Relaxed structures from a DFT study of interstitial Fe at the 90° Shockley partial in Si (Fd-3m)

They can include metastable forms and reference structures, such as a clean host or a free molecule. Learned potentials proposed many of the starting structures, and made any amorphous part.

The defect in the dipole's cell (FeSi576, charge +2, net moment 1.7 μB), relaxed in r2SCAN:
577
Lattice="18.8602 -18.9094 0.0129 21.0645 18.9094 -0.0214 0 0 15.3992" pbc="T T T"
Si 19.64 -16.148 0.024
Si 21.83 -15.35 0.023
Si 15.073 -12.982 0.018
Si 21.733 -12.993 0.015
Si 17.295 -12.195 0.019
Si 23.919 -12.17 0.011
Si 10.549 -9.861 0.02
Si 17.261 -9.83 0.014
Si 23.888 -9.829 0.006
Si 19.487 -9.049 0.011
Si 19.517 -6.688 0.01
Si 28.311 -5.973 0.004
Si 8.259 -5.884 0.012
Si 15.068 -5.894 0.005
Si 21.745 -5.901 0.004
Si 28.324 -3.643 0.01
Si 34.764 -3.611 0.002
Si 8.184 -3.511 0.002
Si 15.166 -3.528 0.004
Si 21.85 -3.54 0.004
Si 3.679 -2.758 0.025
Si 17.439 -2.755 0.002
Si 17.739 -0.405 0.011
Si 36.69 -0.404 -0.004
Si 1.086 0.399 0.038
Si 20.262 2.749 0.004
Si 34.017 2.742 0.016
Si 7.34 2.787 0.003
Si 13.745 2.893 0.015
Si 22.511 3.544 0.003
Si 15.954 3.604 0.005
Si 36.234 3.564 0.009
Si 29.371 5.82 0.027
Si 16.017 5.939 0.007
Si 22.62 5.904 0.003
Si 31.613 6.647 0.006
Si 18.226 6.711 0.002
Si 24.864 6.678 0.006
Si 24.894 9.046 0.005
Si 18.248 9.059 0.006
Si 13.848 9.807 0.015
Si 27.129 9.827 0.016
Si 20.456 9.85 0
Si 13.833 12.139 0.02
Si 20.421 12.208 0.001
Si 27.104 12.203 0.004
Si 16.012 12.957 -0.002
Si 22.631 12.995 0
Si 22.532 15.355 0.001
Si 18.078 16.143 0.008
Si 30.52 -2.916 0.06
Si 3.349 -0.398 0.087
Si 7.63 0.425 0.075
Si 29.345 3.414 0.055
Si 30.916 -0.622 0.303
Si 13.348 0.611 0.262
Si 11.135 0.614 1.256
Si 11.718 -3.425 1.807
Si 33.466 -0.522 1.824
Si 10.578 2.865 1.76
Si 18.53 -15.339 1.95
Si 18.423 -12.981 1.942
Si 25.022 -12.961 1.923
Si 13.902 -12.247 1.944
Si 20.631 -12.196 1.938
Si 13.893 -9.856 1.933
Si 20.595 -9.839 1.933
Si 27.18 -9.824 1.904
Si 16.133 -9.058 1.94
Si 29.403 -9.109 1.923
Si 9.431 -9.039 1.945
Si 22.803 -9.044 1.932
Si 29.371 -6.787 1.925
Si 16.165 -6.682 1.941
Si 22.829 -6.692 1.929
Si 9.435 -6.635 1.933
Si 18.411 -5.905 1.935
Si 25.045 -5.914 1.92
Si 11.686 -5.823 1.871
Si 25.128 -3.562 1.92
Si 18.516 -3.54 1.938
Si 20.767 -2.75 1.925
Si 27.345 -2.797 1.94
Si 14.055 -2.701 1.908
Si 27.669 -0.454 1.886
Si 21.049 -0.398 1.909
Si 23.322 0.39 1.856
Si 37.714 0.415 1.929
Si 23.625 2.74 1.914
Si 4.076 2.76 1.938
Si 16.968 2.755 1.935
Si 32.756 3.393 1.945
Si 19.193 3.547 1.93
Si 25.919 3.488 1.91
Si 6.229 3.605 1.907
Si 12.712 3.727 1.92
Si 32.727 5.809 1.93
Si 19.298 5.903 1.928
Si 25.992 5.866 1.919
Si 12.734 6.034 1.929
Si 14.95 6.735 1.932
Si 21.522 6.698 1.926
Si 8.342 6.762 1.861
Si 28.269 9.027 1.938
Si 14.955 9.063 1.941
Si 21.556 9.059 1.927
Si 17.153 9.85 1.929
Si 23.781 9.845 1.927
Si 17.116 12.195 1.93
Si 23.756 12.211 1.927
Si 19.309 12.992 1.926
Si 25.98 13.007 1.929
Si 19.202 15.345 1.923
Si 21.393 16.146 1.922
Si 21.083 18.507 1.932
Si 16.326 -16.134 1.951
Si 31.595 -6.103 2.005
Si 31.565 -3.802 1.994
Si 4.832 -3.536 1.953
Si 33.753 -2.833 1.971
Si 7.057 -2.708 1.959
Si 14.528 -0.373 2.009
Si 4.48 0.413 2.006
Si 16.745 0.401 1.959
Si 30.435 2.585 2.018
Si 28.254 6.626 1.958
Fe 31.523 -1.61 2.095
Si 6.792 -0.342 2.11
Si 29.916 0.244 2.386
Si 11.233 -0.343 3.463
Si 9.47 3.679 3.696
Si 26.092 -9.065 3.837
Si 12.775 -9.029 3.849
Si 26.094 -6.734 3.845
Si 12.79 -6.63 3.826
Si 28.335 -3.712 3.844
Si 21.845 -3.547 3.847
Si 24.071 -2.76 3.842
Si 10.657 -2.649 3.755
Si 24.305 -0.407 3.81
Si 36.647 -0.406 3.84
Si 26.53 0.365 3.759
Si 34.383 0.389 3.791
Si 13.685 2.781 3.826
Si 22.524 3.541 3.839
Si 36.233 3.556 3.85
Si 22.631 5.905 3.845
Si 9.449 6.004 3.764
Si 24.877 6.683 3.84
Si 24.912 9.06 3.845
Si 27.147 12.251 3.848
Si 22.621 12.986 3.849
Si 22.515 15.344 3.846
Si 19.648 -16.141 3.876
Si 21.837 -15.341 3.874
Si 15.075 -12.992 3.866
Si 21.734 -12.988 3.864
Si 17.296 -12.202 3.866
Si 23.929 -12.193 3.858
Si 10.547 -9.868 3.865
Si 17.264 -9.838 3.861
Si 23.891 -9.847 3.854
Si 19.488 -9.056 3.858
Si 19.519 -6.695 3.855
Si 28.312 -6.024 3.853
Si 15.052 -5.868 3.863
Si 21.742 -5.903 3.852
Si 8.322 -5.804 3.866
Si 34.806 -3.613 3.901
Si 15.125 -3.492 3.869
Si 8.309 -3.389 3.857
Si 3.655 -2.766 3.868
Si 17.418 -2.742 3.863
Si 3.335 -0.405 3.876
Si 17.722 -0.392 3.918
Si 1.104 0.408 3.857
Si 13.43 0.424 3.901
Si 19.993 0.397 3.865
Si 20.274 2.75 3.851
Si 26.995 2.693 3.867
Si 34.014 2.737 3.855
Si 7.295 2.89 3.858
Si 15.902 3.552 3.854
Si 29.365 5.804 3.902
Si 15.994 5.904 3.856
Si 31.61 6.637 3.858
Si 18.208 6.689 3.85
Si 11.642 6.767 3.85
Si 18.238 9.041 3.85
Si 11.636 9.087 3.857
Si 13.856 9.806 3.873
Si 20.446 9.839 3.852
Si 27.151 9.858 3.853
Si 13.853 12.13 3.922
Si 20.413 12.197 3.851
Si 16.028 12.956 3.87
Si 18.106 16.147 3.85
Si 30.457 -2.793 4.009
Si 29.34 3.393 3.953
Si 7.702 0.6 4.126
Si 29.856 -0.603 4.644
Si 9.906 0.604 5.125
Si 27.634 -0.6 5.562
Si 10.446 2.848 5.628
Si 11.707 -3.434 5.74
Si 33.438 -0.424 5.749
Si 8.357 6.747 5.713
Si 16.311 -16.145 5.801
Si 18.519 -15.349 5.802
Si 18.416 -12.99 5.794
Si 25.022 -12.945 5.796
Si 13.943 -12.197 5.789
Si 20.625 -12.205 5.791
Si 13.914 -9.823 5.773
Si 20.586 -9.848 5.786
Si 27.193 -9.829 5.757
Si 22.794 -9.059 5.778
Si 29.399 -9.065 5.79
Si 9.428 -9.046 5.79
Si 16.15 -9.043 5.783
Si 16.178 -6.676 5.778
Si 22.813 -6.712 5.778
Si 29.396 -6.742 5.797
Si 9.432 -6.645 5.787
Si 31.597 -5.989 5.833
Si 18.422 -5.903 5.779
Si 25.023 -5.944 5.771
Si 11.679 -5.831 5.764
Si 4.816 -3.552 5.784
Si 25.084 -3.61 5.77
Si 18.529 -3.544 5.776
Si 27.294 -2.895 5.759
Si 33.716 -2.785 5.803
Si 7.027 -2.709 5.773
Si 14.015 -2.695 5.817
Si 20.777 -2.75 5.773
Si 21.063 -0.399 5.781
Si 4.318 0.407 5.83
Si 16.588 0.406 5.842
Si 23.301 0.405 5.757
Si 37.745 0.409 5.755
Si 16.956 2.749 5.781
Si 4.079 2.772 5.787
Si 23.602 2.754 5.773
Si 19.189 3.539 5.772
Si 25.876 3.526 5.769
Si 32.865 3.525 5.799
Si 6.239 3.628 5.802
Si 12.659 3.58 5.753
Si 12.703 5.925 5.761
Si 19.297 5.9 5.775
Si 25.975 5.893 5.773
Si 32.786 5.895 5.782
Si 14.916 6.691 5.781
Si 21.524 6.688 5.771
Si 28.233 6.654 5.797
Si 14.939 9.031 5.796
Si 28.26 9.044 5.781
Si 21.556 9.05 5.774
Si 17.146 9.814 5.778
Si 23.782 9.833 5.772
Si 17.125 12.157 5.781
Si 23.751 12.2 5.771
Si 19.31 12.986 5.778
Si 25.972 12.993 5.771
Si 19.214 15.344 5.775
Si 21.406 16.146 5.775
Si 21.132 18.513 5.771
Si 31.589 -3.662 5.858
Si 6.526 -0.375 5.887
Si 14.265 -0.335 5.946
Si 30.642 2.689 5.882
Si 31.259 0.393 6.197
Si 9.812 -0.375 7.311
Si 10.406 -2.682 7.598
Si 24.418 -0.406 7.641
Si 26.719 0.349 7.552
Si 34.522 0.377 7.643
Si 9.466 3.672 7.587
Si 9.441 5.995 7.64
Si 19.646 -16.146 7.728
Si 21.835 -15.347 7.725
Si 15.072 -12.988 7.719
Si 21.739 -12.988 7.716
Si 17.294 -12.197 7.72
Si 23.925 -12.162 7.712
Si 10.547 -9.858 7.719
Si 17.26 -9.832 7.713
Si 23.897 -9.819 7.706
Si 19.486 -9.05 7.71
Si 12.783 -9.048 7.699
Si 26.105 -9.039 7.682
Si 12.812 -6.663 7.676
Si 19.515 -6.688 7.709
Si 26.124 -6.699 7.694
Si 8.258 -5.883 7.711
Si 15.067 -5.894 7.705
Si 21.742 -5.901 7.703
Si 28.336 -5.931 7.714
Si 28.384 -3.585 7.717
Si 34.814 -3.632 7.699
Si 8.182 -3.511 7.701
Si 15.165 -3.528 7.703
Si 21.847 -3.541 7.702
Si 3.681 -2.76 7.726
Si 17.438 -2.755 7.701
Si 24.08 -2.752 7.692
Si 17.739 -0.405 7.709
Si 36.732 -0.407 7.688
Si 19.977 0.4 7.689
Si 27.015 2.703 7.664
Si 34.02 2.714 7.725
Si 7.34 2.788 7.703
Si 20.261 2.75 7.702
Si 13.746 2.892 7.714
Si 29.326 3.439 7.733
Si 22.51 3.545 7.699
Si 15.955 3.602 7.704
Si 36.231 3.557 7.714
Si 29.36 5.835 7.716
Si 16.018 5.938 7.706
Si 22.619 5.904 7.701
Si 11.646 6.737 7.679
Si 18.228 6.709 7.702
Si 24.863 6.678 7.702
Si 31.607 6.652 7.702
Si 24.893 9.046 7.702
Si 11.643 9.06 7.685
Si 18.25 9.056 7.707
Si 13.848 9.826 7.715
Si 20.458 9.847 7.7
Si 27.128 9.827 7.708
Si 13.827 12.161 7.744
Si 20.424 12.204 7.703
Si 27.103 12.203 7.701
Si 16.022 12.942 7.693
Si 22.634 12.993 7.7
Si 22.535 15.353 7.701
Si 18.11 16.138 7.7
Si 30.598 -2.85 7.823
Si 3.358 -0.399 7.795
Si 1.1 0.401 7.754
Si 7.628 0.425 7.776
Si 13.35 0.61 7.962
Si 31.145 -0.612 8.358
Si 11.136 0.613 8.954
Si 33.336 -0.604 9.393
Si 11.718 -3.423 9.506
Si 10.579 2.864 9.459
Si 18.422 -12.984 9.642
Si 25.023 -12.962 9.623
Si 13.896 -12.249 9.641
Si 20.63 -12.197 9.638
Si 13.891 -9.857 9.631
Si 20.594 -9.839 9.632
Si 27.184 -9.824 9.602
Si 16.13 -9.059 9.639
Si 29.402 -9.101 9.619
Si 9.429 -9.035 9.643
Si 22.803 -9.043 9.631
Si 29.396 -6.782 9.621
Si 16.163 -6.683 9.64
Si 22.829 -6.691 9.627
Si 9.434 -6.633 9.632
Si 18.409 -5.906 9.634
Si 25.043 -5.911 9.617
Si 11.686 -5.821 9.57
Si 25.131 -3.559 9.617
Si 18.513 -3.541 9.637
Si 33.746 -2.895 9.636
Si 20.763 -2.75 9.624
Si 27.347 -2.787 9.64
Si 14.055 -2.7 9.607
Si 21.035 -0.397 9.614
Si 27.583 -0.428 9.567
Si 23.299 0.395 9.566
Si 37.709 0.408 9.639
Si 23.616 2.744 9.615
Si 4.077 2.759 9.639
Si 16.97 2.755 9.634
Si 32.731 3.394 9.633
Si 19.195 3.546 9.631
Si 25.907 3.498 9.612
Si 6.23 3.605 9.607
Si 12.713 3.727 9.618
Si 32.72 5.809 9.623
Si 19.299 5.903 9.63
Si 25.986 5.874 9.62
Si 12.735 6.034 9.626
Si 14.951 6.735 9.628
Si 21.524 6.696 9.627
Si 8.342 6.763 9.56
Si 28.265 9.037 9.634
Si 14.955 9.063 9.635
Si 21.557 9.058 9.629
Si 17.153 9.847 9.63
Si 23.782 9.844 9.627
Si 17.117 12.192 9.632
Si 23.756 12.21 9.629
Si 19.31 12.989 9.628
Si 25.98 13.004 9.63
Si 19.21 15.341 9.625
Si 21.397 16.143 9.625
Si 21.081 18.503 9.641
Si 16.326 -16.141 9.651
Si 18.529 -15.342 9.651
Si 31.59 -6.02 9.704
Si 4.831 -3.538 9.655
Si 7.056 -2.709 9.66
Si 14.531 -0.373 9.709
Si 4.483 0.412 9.713
Si 16.75 0.4 9.659
Si 30.38 2.655 9.714
Si 28.245 6.641 9.65
Si 31.575 -3.697 9.751
Si 6.793 -0.343 9.813
Si 29.777 0.351 9.962
Si 11.234 -0.343 11.162
Si 34.249 0.347 11.404
Si 9.471 3.678 11.394
Si 26.085 -9.075 11.533
Si 12.775 -9.026 11.547
Si 26.084 -6.748 11.541
Si 12.791 -6.627 11.525
Si 28.299 -6.048 11.538
Si 21.739 -5.905 11.55
Si 28.319 -3.742 11.543
Si 21.841 -3.548 11.545
Si 24.065 -2.758 11.536
Si 10.658 -2.649 11.455
Si 24.288 -0.403 11.519
Si 36.562 -0.415 11.509
Si 26.505 0.372 11.471
Si 33.986 2.716 11.532
Si 13.686 2.781 11.526
Si 22.524 3.541 11.545
Si 36.213 3.539 11.542
Si 22.631 5.906 11.548
Si 9.449 6.002 11.461
Si 24.877 6.684 11.545
Si 11.642 6.766 11.547
Si 11.636 9.084 11.55
Si 24.911 9.06 11.548
Si 18.103 16.147 11.548
Si 19.646 -16.145 11.576
Si 21.835 -15.344 11.574
Si 15.063 -13.004 11.561
Si 21.731 -12.992 11.563
Si 17.288 -12.21 11.563
Si 23.925 -12.198 11.556
Si 10.546 -9.862 11.563
Si 23.885 -9.854 11.552
Si 17.26 -9.844 11.559
Si 19.484 -9.059 11.556
Si 19.516 -6.698 11.554
Si 15.052 -5.867 11.563
Si 8.322 -5.804 11.567
Si 34.811 -3.61 11.586
Si 15.125 -3.491 11.569
Si 8.31 -3.39 11.557
Si 3.652 -2.769 11.572
Si 17.418 -2.742 11.564
Si 3.331 -0.408 11.581
Si 17.722 -0.392 11.623
Si 1.096 0.403 11.565
Si 13.431 0.424 11.6
Si 19.993 0.398 11.575
Si 26.978 2.702 11.57
Si 20.274 2.75 11.555
Si 7.296 2.889 11.558
Si 29.306 3.45 11.646
Si 15.903 3.552 11.553
Si 29.352 5.842 11.603
Si 15.994 5.905 11.554
Si 31.606 6.646 11.552
Si 18.208 6.69 11.552
Si 18.236 9.043 11.553
Si 13.856 9.804 11.566
Si 20.446 9.839 11.554
Si 27.151 9.857 11.557
Si 13.841 12.125 11.589
Si 20.411 12.197 11.554
Si 27.147 12.25 11.551
Si 16.015 12.956 11.565
Si 22.62 12.985 11.552
Si 22.512 15.343 11.552
Si 30.457 -2.885 11.675
Si 7.705 0.599 11.827
Si 29.868 -0.639 12.13
Si 9.909 0.604 12.825
Si 27.692 -0.624 13.208
Si 10.447 2.848 13.328
Si 11.708 -3.434 13.44
Si 27.282 -2.907 13.445
Si 33.399 -0.433 13.443
Si 37.679 0.397 13.435
Si 8.355 6.741 13.411
Si 16.298 -16.149 13.494
Si 18.509 -15.355 13.497
Si 18.41 -12.994 13.492
Si 25.02 -12.949 13.495
Si 13.944 -12.195 13.485
Si 20.62 -12.209 13.489
Si 20.582 -9.852 13.484
Si 13.915 -9.821 13.471
Si 27.188 -9.837 13.453
Si 22.79 -9.063 13.476
Si 29.395 -9.078 13.483
Si 9.43 -9.047 13.492
Si 16.15 -9.043 13.482
Si 29.386 -6.758 13.484
Si 16.179 -6.676 13.478
Si 22.808 -6.716 13.476
Si 9.433 -6.646 13.488
Si 31.593 -6.022 13.514
Si 18.423 -5.903 13.479
Si 25.018 -5.949 13.465
Si 11.68 -5.831 13.464
Si 31.57 -3.704 13.541
Si 4.817 -3.553 13.486
Si 25.074 -3.613 13.463
Si 18.53 -3.544 13.477
Si 33.683 -2.794 13.484
Si 7.027 -2.71 13.474
Si 14.016 -2.695 13.517
Si 20.779 -2.75 13.475
Si 21.07 -0.4 13.491
Si 4.32 0.406 13.528
Si 16.586 0.407 13.544
Si 23.312 0.403 13.474
Si 16.955 2.75 13.482
Si 4.079 2.77 13.486
Si 23.604 2.753 13.48
Si 30.621 2.753 13.55
Si 19.189 3.54 13.475
Si 25.878 3.526 13.481
Si 32.864 3.537 13.482
Si 6.238 3.626 13.501
Si 12.659 3.581 13.453
Si 12.703 5.926 13.459
Si 19.296 5.9 13.476
Si 25.976 5.893 13.48
Si 32.786 5.904 13.474
Si 14.916 6.689 13.48
Si 21.524 6.689 13.473
Si 28.232 6.659 13.512
Si 14.939 9.028 13.488
Si 28.261 9.046 13.49
Si 21.556 9.051 13.475
Si 17.142 9.821 13.48
Si 23.782 9.834 13.474
Si 17.114 12.167 13.48
Si 23.751 12.2 13.473
Si 19.302 12.991 13.478
Si 25.973 12.992 13.473
Si 19.197 15.35 13.482
Si 21.393 16.147 13.48
Si 21.09 18.51 13.463
Si 6.528 -0.376 13.587
Si 14.264 -0.334 13.646
Si 31.202 0.45 13.667
Si 9.813 -0.375 15.011
Si 26.808 0.323 15.244
Si 10.408 -2.683 15.298
Si 24.47 -0.413 15.34
Si 34.469 0.405 15.337
Si 9.465 3.672 15.287
Si 9.439 5.994 15.339
Si 26.094 -9.057 15.379
Si 12.785 -9.049 15.399
Si 12.813 -6.664 15.376
Si 26.102 -6.723 15.391
Si 24.085 -2.753 15.391
Si 19.977 0.399 15.392
Si 27.034 2.686 15.365
Si 11.644 6.734 15.379
Si 11.638 9.056 15.383
